Relaxed point defects in WSeS (P-3m1)

Each is one defect in a periodic cell, named by the atoms that it adds and removes. Nearby atoms may have rearranged, and its site needn't be the most stable one. Unless it was free, the lattice is the bulk crystal's, which may come from another functional.

One interstitial Fe atom (FeS18Se18W18, charge +3, atomic moments summing to 2.8 μB), loosely relaxed in r2SCAN+rVV10:
55
Lattice="9.7007 0 0 4.8503 8.401 0 0 0 12.8296" pbc="T T T"
Fe 3.259 1.874 0.467
S 1.569 0.894 1.584
S 4.914 0.911 1.595
S 8.093 0.933 1.587
S 6.484 3.73 1.575
S 9.71 3.729 1.571
S 3.257 3.777 1.597
S 4.865 6.521 1.583
S 8.096 6.524 1.57
S 11.33 6.527 1.571
W 3.237 1.851 3.135
W 6.485 1.875 3.109
W 9.696 1.868 3.105
W 4.882 4.657 3.107
W 8.09 4.656 3.087
W 11.303 4.661 3.097
W 6.478 7.44 3.102
W 9.703 7.436 3.096
W 12.938 7.454 3.095
Se 1.617 0.92 4.805
Se 4.867 0.919 4.802
Se 8.094 0.922 4.801
Se 3.242 3.736 4.799
Se 6.489 3.734 4.81
Se 9.707 3.733 4.803
Se 4.858 6.53 4.801
Se 8.096 6.523 4.802
Se 11.329 6.528 4.798
Se 3.221 1.836 8.045
Se 6.468 1.842 8.038
Se 9.674 1.842 8.039
Se 4.85 4.644 8.038
Se 11.293 4.646 8.039
Se 6.451 7.422 8.039
Se 9.691 7.422 8.039
Se 8.073 4.638 8.061
Se 12.92 7.435 8.054
W 1.569 0.885 9.718
W 4.881 0.885 9.719
W 3.225 3.751 9.719
W 8.075 0.909 9.751
W 6.456 3.707 9.752
W 9.698 3.706 9.752
W 4.843 6.505 9.751
W 8.077 6.515 9.752
W 11.308 6.507 9.752
S 3.216 1.832 11.125
S 6.455 1.832 11.263
S 9.682 1.83 11.262
S 4.833 4.64 11.264
S 8.071 4.637 11.265
S 11.305 4.641 11.268
S 6.445 7.435 11.262
S 9.692 7.435 11.267
S 12.919 7.435 11.27

One interstitial Fe atom (FeS18Se18W18, charge +2, atomic moments summing to 3.8 μB), relaxed in HSE06:
55
Lattice="9.7007 0 0 4.8503 8.401 0 0 0 12.8296" pbc="T T T"
Fe 3.261 1.872 0.411
S 1.567 0.89 1.686
S 4.909 0.897 1.693
S 8.089 0.929 1.665
S 6.481 3.727 1.655
S 9.703 3.728 1.651
S 3.245 3.782 1.694
S 4.862 6.519 1.663
S 8.092 6.517 1.651
S 11.324 6.523 1.653
W 3.233 1.85 3.197
W 6.486 1.871 3.175
W 9.688 1.868 3.173
W 4.878 4.658 3.176
W 8.088 4.653 3.157
W 11.298 4.663 3.17
W 6.476 7.431 3.174
W 9.701 7.429 3.17
W 12.936 7.451 3.164
Se 1.613 0.916 4.847
Se 4.866 0.916 4.844
Se 8.091 0.919 4.848
Se 3.239 3.734 4.844
Se 4.855 6.524 4.849
Se 11.327 6.524 4.848
Se 6.486 3.729 4.855
Se 9.701 3.729 4.851
Se 8.093 6.514 4.852
Se 3.224 1.84 7.999
Se 6.478 1.848 7.991
Se 9.672 1.845 7.993
Se 8.076 4.642 8.018
Se 4.858 4.654 7.991
Se 11.292 4.654 7.99
Se 6.452 7.421 7.992
Se 9.695 7.42 7.99
Se 12.923 7.439 8.017
W 1.568 0.885 9.645
W 4.889 0.884 9.644
W 3.228 3.762 9.644
W 8.077 0.916 9.686
W 6.457 3.708 9.682
W 9.703 3.707 9.682
W 4.849 6.507 9.686
W 8.079 6.521 9.682
W 11.305 6.507 9.685
S 3.224 1.839 11.021
S 6.456 1.836 11.187
S 9.691 1.835 11.186
S 4.837 4.64 11.188
S 8.076 4.641 11.186
S 11.31 4.641 11.19
S 6.453 7.443 11.186
S 9.694 7.441 11.189
S 12.923 7.438 11.191

One interstitial Fe atom (FeS18Se18W18, charge +1, atomic moments summing to 2.8 μB), loosely relaxed in HSE06:
55
Lattice="9.7007 0 0 4.8503 8.401 0 0 0 12.8296" pbc="T T T"
Fe 3.24 1.861 0.436
S 8.085 0.929 1.646
S 6.472 3.727 1.643
S 9.703 3.727 1.641
S 4.856 6.522 1.645
S 8.088 6.524 1.641
S 11.318 6.523 1.643
S 1.585 0.905 1.674
S 4.885 0.909 1.674
S 3.237 3.758 1.673
W 8.084 4.655 3.146
W 12.931 7.453 3.148
W 3.23 1.851 3.199
W 6.477 1.864 3.159
W 9.686 1.863 3.159
W 4.863 4.657 3.159
W 11.303 4.659 3.159
W 6.467 7.438 3.159
W 9.698 7.439 3.159
Se 1.607 0.917 4.837
Se 4.866 0.918 4.837
Se 8.087 0.92 4.83
Se 3.237 3.737 4.837
Se 6.481 3.731 4.833
Se 9.698 3.729 4.833
Se 4.85 6.526 4.83
Se 8.088 6.518 4.833
Se 11.325 6.527 4.83
Se 3.228 1.839 8.006
Se 6.478 1.845 8.007
Se 9.68 1.843 8.008
Se 4.86 4.649 8.007
Se 8.08 4.64 8.028
Se 11.298 4.649 8.006
Se 6.458 7.423 8.007
Se 9.698 7.422 8.006
Se 12.928 7.438 8.027
W 1.59 0.893 9.659
W 4.879 0.892 9.658
W 8.084 0.914 9.695
W 3.233 3.745 9.658
W 6.464 3.708 9.693
W 9.707 3.707 9.692
W 4.854 6.508 9.695
W 8.084 6.517 9.692
W 11.312 6.507 9.694
S 3.23 1.84 11.079
S 6.457 1.834 11.196
S 9.702 1.833 11.196
S 4.84 4.636 11.196
S 8.081 4.64 11.198
S 11.319 4.638 11.197
S 6.461 7.447 11.196
S 9.698 7.445 11.197
S 12.929 7.438 11.201

One interstitial Fe atom (FeS18Se18W18, atomic moments summing to 1.9 μB), loosely relaxed in HSE06:
55
Lattice="9.7007 0 0 4.8503 8.401 0 0 0 12.8296" pbc="T T T"
Fe 3.205 1.853 0.477
S 1.521 0.882 1.621
S 8.073 0.934 1.636
S 6.462 3.733 1.639
S 9.671 3.737 1.628
S 3.225 3.794 1.649
S 4.838 6.528 1.637
S 8.072 6.51 1.627
S 11.296 6.523 1.65
S 4.899 0.899 1.653
W 3.23 1.87 3.126
W 8.069 4.661 3.147
W 12.918 7.461 3.137
W 6.466 1.875 3.153
W 9.653 1.893 3.153
W 11.272 4.644 3.154
W 4.854 4.661 3.151
W 6.464 7.414 3.15
W 9.658 7.438 3.155
Se 1.615 0.932 4.808
Se 4.825 0.935 4.822
Se 8.071 0.924 4.825
Se 3.221 3.716 4.822
Se 6.463 3.734 4.836
Se 9.671 3.731 4.844
Se 4.834 6.53 4.821
Se 8.065 6.515 4.843
Se 11.3 6.525 4.812
Se 3.248 1.873 8.009
Se 6.495 1.879 8.006
Se 9.704 1.875 8.009
Se 4.876 4.682 8.007
Se 8.101 4.675 8.024
Se 11.324 4.681 8.008
Se 6.48 7.464 8.007
Se 9.718 7.462 8.006
Se 12.949 7.473 8.023
W 1.615 0.932 9.67
W 4.892 0.929 9.668
W 8.101 0.945 9.696
W 6.485 3.744 9.693
W 9.723 3.741 9.693
W 3.253 3.77 9.67
W 4.873 6.545 9.696
W 8.104 6.549 9.693
W 11.333 6.543 9.696
S 3.25 1.873 11.107
S 6.477 1.87 11.198
S 9.717 1.868 11.2
S 4.861 4.674 11.198
S 8.101 4.674 11.201
S 11.337 4.673 11.2
S 6.482 7.478 11.199
S 9.718 7.477 11.201
S 12.949 7.474 11.204

One interstitial Fe atom (FeS18Se18W18, charge -1, atomic moments summing to 1.2 μB), loosely relaxed in HSE06:
55
Lattice="9.7007 0 0 4.8503 8.401 0 0 0 12.8296" pbc="T T T"
Fe 3.191 1.865 0.482
S 1.524 0.885 1.622
S 4.897 0.922 1.627
S 8.07 0.942 1.638
S 6.469 3.742 1.624
S 9.684 3.738 1.622
S 3.241 3.791 1.626
S 4.847 6.525 1.635
S 8.075 6.523 1.621
S 11.304 6.532 1.639
W 3.223 1.872 3.124
W 9.663 1.889 3.148
W 8.074 4.666 3.137
W 11.289 4.652 3.137
W 6.467 7.426 3.148
W 9.666 7.451 3.139
W 12.924 7.461 3.134
W 6.469 1.903 3.151
W 4.873 4.664 3.152
Se 1.619 0.937 4.81
Se 4.831 0.945 4.816
Se 8.072 0.932 4.82
Se 3.229 3.725 4.818
Se 6.478 3.746 4.841
Se 9.689 3.74 4.83
Se 4.844 6.537 4.821
Se 8.083 6.528 4.832
Se 11.304 6.532 4.799
Se 3.24 1.867 8.016
Se 6.482 1.871 8.009
Se 9.7 1.862 8.007
Se 4.87 4.665 8.005
Se 8.101 4.671 8.036
Se 11.315 4.677 8.01
Se 6.463 7.453 8
Se 9.713 7.458 8.012
Se 12.938 7.463 8.032
W 1.599 0.905 9.676
W 4.89 0.922 9.679
W 8.093 0.946 9.702
W 6.475 3.731 9.699
W 9.73 3.721 9.699
W 3.251 3.775 9.676
W 4.872 6.524 9.703
W 11.323 6.534 9.701
W 8.088 6.562 9.698
S 3.244 1.87 11.135
S 6.467 1.866 11.211
S 9.716 1.855 11.21
S 4.858 4.657 11.212
S 8.098 4.67 11.196
S 11.331 4.67 11.207
S 6.47 7.473 11.217
S 9.711 7.472 11.209
S 12.942 7.465 11.205

One interstitial Fe atom (FeS18Se18W18, charge -2), loosely relaxed in HSE06:
55
Lattice="9.7007 0 0 4.8503 8.401 0 0 0 12.8296" pbc="T T T"
Fe 3.232 1.863 0.584
S 1.591 0.922 1.51
S 4.876 0.934 1.511
S 3.244 3.753 1.507
S 8.085 0.947 1.591
S 6.469 3.736 1.581
S 9.704 3.735 1.581
S 4.858 6.53 1.588
S 8.086 6.536 1.581
S 11.317 6.533 1.594
W 3.228 1.864 3.097
W 6.462 1.878 3.1
W 9.697 1.877 3.1
W 11.313 4.648 3.095
W 4.855 4.656 3.098
W 8.083 4.666 3.09
W 6.474 7.458 3.098
W 9.683 7.468 3.096
W 12.935 7.466 3.085
Se 1.627 0.94 4.773
Se 4.842 0.942 4.772
Se 8.085 0.933 4.764
Se 3.237 3.724 4.774
Se 6.477 3.741 4.772
Se 9.699 3.738 4.772
Se 4.852 6.537 4.762
Se 8.086 6.533 4.769
Se 11.321 6.536 4.754
Se 3.228 1.866 8.069
Se 6.463 1.867 8.061
Se 9.693 1.863 8.061
Se 4.851 4.662 8.063
Se 8.084 4.664 8.074
Se 11.311 4.663 8.064
Se 6.462 7.461 8.059
Se 9.697 7.464 8.063
Se 12.93 7.464 8.069
W 1.617 0.933 9.736
W 4.848 0.935 9.738
W 8.083 0.939 9.741
W 3.234 3.736 9.741
W 6.466 3.732 9.741
W 9.71 3.727 9.744
W 4.858 6.533 9.74
W 8.084 6.547 9.742
W 11.315 6.534 9.738
S 6.454 1.862 11.25
S 4.844 4.661 11.249
S 8.084 4.666 11.246
S 9.699 7.474 11.25
S 12.932 7.465 11.244
S 3.221 1.865 11.322
S 9.706 1.855 11.252
S 11.321 4.663 11.25
S 6.465 7.475 11.252

One interstitial Fe atom (FeS18Se18W18, charge +4, atomic moments summing to 3.8 μB), loosely relaxed in HSE06:
55
Lattice="9.7007 0 0 4.8503 8.401 0 0 0 12.8296" pbc="T T T"
Fe 3.249 1.887 0.409
S 8.097 0.933 1.65
S 6.484 3.734 1.644
S 9.707 3.735 1.641
S 4.866 6.53 1.65
S 8.097 6.522 1.64
S 1.591 0.905 1.695
S 4.918 0.884 1.685
S 3.233 3.802 1.692
S 11.321 6.527 1.652
W 9.686 1.878 3.15
W 8.091 4.658 3.138
W 12.936 7.456 3.143
W 3.247 1.863 3.184
W 6.489 1.872 3.151
W 4.875 4.668 3.153
W 11.293 4.667 3.164
W 6.479 7.433 3.152
W 9.697 7.432 3.163
Se 1.615 0.925 4.824
Se 4.875 0.924 4.832
Se 8.092 0.927 4.828
Se 3.243 3.747 4.834
Se 6.486 3.737 4.833
Se 9.698 3.735 4.839
Se 4.856 6.533 4.828
Se 8.091 6.518 4.839
Se 11.329 6.534 4.837
Se 3.223 1.831 8.016
Se 6.479 1.839 8.009
Se 9.666 1.836 8.009
Se 4.857 4.648 8.009
Se 8.073 4.632 8.042
Se 11.289 4.647 8.008
Se 6.448 7.411 8.01
Se 9.693 7.409 8.007
Se 12.92 7.43 8.036
W 1.566 0.878 9.659
W 4.894 0.874 9.659
W 8.079 0.905 9.708
W 6.452 3.699 9.705
W 9.705 3.701 9.704
W 3.227 3.762 9.659
W 4.846 6.505 9.708
W 8.08 6.516 9.705
W 11.302 6.499 9.708
S 3.226 1.833 11.011
S 6.453 1.825 11.191
S 9.689 1.825 11.19
S 4.832 4.635 11.193
S 8.071 4.633 11.186
S 11.307 4.634 11.195
S 6.449 7.438 11.19
S 9.691 7.435 11.195
S 12.917 7.431 11.197
